Relaxed structures from a DFT study of one Nb atom on free-standing graphene with a six-atom hole (one ring) whose 6 rim atoms are replaced by O

They can include metastable forms and reference structures, such as a clean host or a free molecule. Learned potentials proposed many of the starting structures, and made any amorphous part.

A slab (C60NbO6, net moment 3 μB), relaxed in r2SCAN+rVV10:
67
Lattice="14.7285 0 0 -7.3642 12.7552 0 0 0 14" pbc="T T F"
C 3.648 0.719 5.906
C 6.122 0.726 5.911
C 8.597 0.727 5.912
C 11.071 0.724 5.914
O 2.452 1.433 5.896
C 4.888 1.423 5.909
C 7.359 1.44 5.91
C 9.831 1.423 5.911
O 12.267 1.439 5.917
O -0.03 2.804 5.924
C 2.458 2.817 5.938
C 4.902 2.846 5.91
C 7.357 2.849 5.909
C 9.815 2.85 5.909
C 12.267 2.823 5.916
C 3.66 3.548 5.922
C 6.122 3.557 5.911
C 8.593 3.559 5.909
C 11.049 3.555 5.91
C -1.24 4.958 5.944
C 3.67 4.976 5.943
C 6.126 4.987 5.916
C 8.588 4.987 5.91
C 11.043 4.974 5.915
C -2.458 5.68 5.926
C 4.901 5.69 5.929
C 7.354 5.706 5.914
C 9.807 5.692 5.912
C -2.461 7.111 5.921
C -0.008 7.097 5.931
C 2.446 7.113 5.939
C 4.907 7.124 5.929
C 7.357 7.125 5.917
C 9.805 7.124 5.914
C -3.698 7.829 5.915
C -1.24 7.814 5.92
C 1.225 7.815 5.933
C 3.684 7.83 5.929
C 6.127 7.847 5.922
C 8.585 7.847 5.915
C -3.714 9.247 5.912
C -1.245 9.241 5.915
C 1.233 9.242 5.923
C 3.7 9.249 5.924
C 6.145 9.273 5.92
C 8.568 9.274 5.915
C -2.472 9.948 5.912
C -0.006 9.949 5.917
C 2.459 9.95 5.922
C -4.94 9.976 5.912
C 4.926 9.977 5.921
O 7.357 9.956 5.917
O -4.923 11.367 5.909
C -2.481 11.372 5.91
C -0.006 11.356 5.913
C 2.47 11.375 5.917
O 4.91 11.368 5.92
C -3.724 12.07 5.908
C -1.245 12.068 5.911
C 1.234 12.069 5.914
C 3.713 12.073 5.917
C -1.252 3.532 5.952
C 1.221 4.97 5.995
C -0.005 5.678 5.955
C 2.442 5.683 5.96
C 1.226 3.528 6.113
Nb 0.392 2.687 8.104

A slab (C60NbO6, net moment 1 μB), relaxed in r2SCAN+rVV10:
67
Lattice="14.7285 0 0 -7.3642 12.7552 0 0 0 14" pbc="T T F"
C 8.632 0.717 6.146
C 9.898 1.425 6.136
C 1.274 12.043 6.125
C 3.67 0.703 6.198
C 6.153 0.712 6.176
C 11.155 0.719 6.151
O 2.475 1.412 6.207
C 4.917 1.404 6.189
C 7.384 1.434 6.175
O 12.358 1.435 6.218
O 0.035 2.833 6.214
C 2.465 2.802 6.207
C 4.929 2.825 6.196
C 7.393 2.831 6.189
C 12.345 2.819 6.204
C 9.873 2.857 6.192
C -1.172 3.521 6.209
C 1.246 3.511 6.21
C 3.689 3.527 6.205
C 6.158 3.534 6.197
C 8.646 3.548 6.2
C 11.111 3.547 6.197
C -1.19 4.947 6.209
C 1.266 4.933 6.211
C 3.708 4.944 6.208
C 6.167 4.961 6.206
C 8.637 4.967 6.207
C 11.093 4.965 6.204
C -2.411 5.67 6.208
C 0.037 5.662 6.211
C 2.487 5.651 6.21
C 4.948 5.659 6.208
C 7.401 5.68 6.207
C 9.857 5.676 6.207
C -2.415 7.097 6.21
C 0.037 7.076 6.21
C 2.494 7.08 6.208
C 4.953 7.086 6.206
C 7.402 7.093 6.207
C 9.852 7.105 6.208
C -3.655 7.813 6.209
C -1.195 7.796 6.21
C 1.274 7.789 6.207
C 3.73 7.791 6.205
C 6.175 7.808 6.205
C 8.631 7.823 6.206
C -3.674 9.229 6.206
C -1.204 9.224 6.206
C 1.285 9.208 6.203
C 3.749 9.21 6.198
C 6.195 9.232 6.199
C 8.611 9.245 6.202
C -2.433 9.932 6.203
C 0.032 9.928 6.201
C 2.511 9.899 6.199
C 4.985 9.936 6.189
O 7.402 9.922 6.196
C -4.898 9.954 6.204
O -4.888 11.344 6.205
C 0.024 11.327 6.184
C 2.534 11.332 6.172
O 5.006 11.316 6.151
C -2.445 11.354 6.194
C -1.209 12.046 6.182
C 3.805 12.031 6.228
C -3.693 12.054 6.198
Nb 9.874 0.013 7.875

A slab (C60NbO6, net moment 2 μB), relaxed in r2SCAN+rVV10:
67
Lattice="14.7285 0 0 -7.3642 12.7552 0 0 0 14" pbc="T T F"
C 3.651 0.714 0.022
C 6.128 0.717 0.023
C 8.607 0.717 0.021
C 11.083 0.716 0.018
O 2.441 1.413 0.022
C 4.891 1.415 0.023
C 7.368 1.428 0.023
C 9.844 1.42 0.021
O 12.302 1.413 0.019
O 0.001 2.822 0.021
C 2.431 2.813 0.021
C 4.9 2.837 0.022
C 7.368 2.839 0.023
C 9.835 2.839 0.022
C 12.305 2.824 0.021
C -1.21 3.52 0.021
C 1.218 3.514 0.02
C 3.662 3.536 0.02
C 6.131 3.546 0.022
C 8.605 3.548 0.023
C 11.074 3.539 0.022
C -1.222 4.945 0.022
C 1.229 4.941 0.019
C 3.676 4.956 0.018
C 6.136 4.97 0.019
C 8.599 4.971 0.021
C 11.058 4.961 0.022
C -2.446 5.667 0.022
C 0.004 5.664 0.021
C 2.451 5.663 0.017
C 4.912 5.673 0.017
C 7.369 5.686 0.019
C 9.824 5.677 0.021
C -2.45 7.096 0.022
C 0.003 7.084 0.02
C 2.455 7.092 0.016
C 4.915 7.102 0.013
C 7.369 7.106 0.016
C 9.82 7.106 0.02
C -3.685 7.814 0.021
C -1.227 7.802 0.022
C 1.234 7.801 0.018
C 3.69 7.81 0.013
C 6.143 7.818 0.013
C 8.595 7.826 0.017
C -3.695 9.237 0.021
C -1.232 9.228 0.022
C 1.238 9.227 0.017
C 3.697 9.23 0.012
C 6.135 9.24 0.012
C 8.606 9.248 0.016
C -2.461 9.939 0.022
C 0.003 9.934 0.02
C 2.467 9.937 0.015
C 4.933 9.935 0.012
C -4.924 9.957 0.019
O 7.366 9.955 0.014
C 0.002 11.348 0.021
O -4.932 11.362 0.02
C -2.476 11.362 0.022
C 2.478 11.359 0.016
O 4.938 11.359 0.014
C -3.71 12.07 0.022
C -1.236 12.059 0.023
C 1.242 12.059 0.02
C 3.706 12.079 0.016
Nb 7.058 12.208 0.021

A slab (C60NbO6, net moment 1 μB), relaxed in r2SCAN+rVV10:
67
Lattice="14.7285 0 0 -7.3642 12.7552 0 0 0 14" pbc="T T F"
Nb -0.314 0.554 7
C 3.648 0.694 7.006
C 6.122 0.706 6.999
C 8.601 0.706 6.991
C 11.064 0.688 6.99
O 2.426 1.403 7.008
C 4.884 1.404 7.004
C 7.362 1.417 6.995
C 9.838 1.407 6.99
O 12.296 1.407 6.993
O -0.005 2.81 7.006
C 2.433 2.807 7.01
C 4.897 2.826 7.007
C 7.362 2.83 6.997
C 9.826 2.828 6.992
C 12.289 2.831 6.996
C -1.235 3.527 7.002
C 1.235 3.515 7.01
C 3.664 3.529 7.01
C 6.126 3.537 7.003
C 8.596 3.539 6.995
C 11.057 3.534 6.994
C -1.228 4.946 7.004
C 1.225 4.939 7.01
C 3.674 4.95 7.01
C 6.131 4.962 7.004
C 8.592 4.963 6.997
C 11.049 4.956 6.997
C -2.454 5.663 7.001
C 0 5.659 7.008
C 2.45 5.659 7.01
C 4.908 5.669 7.007
C 7.362 5.681 7.001
C 9.815 5.672 6.998
C -2.458 7.091 7.003
C -0.001 7.078 7.006
C 2.454 7.088 7.007
C 4.914 7.098 7.005
C 7.363 7.101 7.001
C 9.811 7.101 7
C -3.693 7.807 7.002
C -1.232 7.795 7.004
C 1.231 7.793 7.005
C 3.689 7.806 7.004
C 6.137 7.819 7.002
C 8.588 7.824 7
C -3.708 9.229 7.003
C -1.238 9.218 7.002
C 1.236 9.218 6.999
C 3.704 9.226 6.999
C 6.15 9.246 7
C 8.578 9.249 7.001
C -4.937 9.95 7.002
C -2.469 9.928 7.002
C -0.001 9.925 6.999
C 2.467 9.926 6.996
C 4.938 9.942 6.997
O 7.36 9.943 6.999
C -2.479 11.349 7.002
C -0.001 11.338 6.996
C 2.475 11.346 6.992
O -4.93 11.352 7.004
O 4.933 11.354 6.994
C -1.241 12.048 6.999
C 1.239 12.048 6.992
C 3.714 12.049 6.991
C -3.719 12.051 7.004
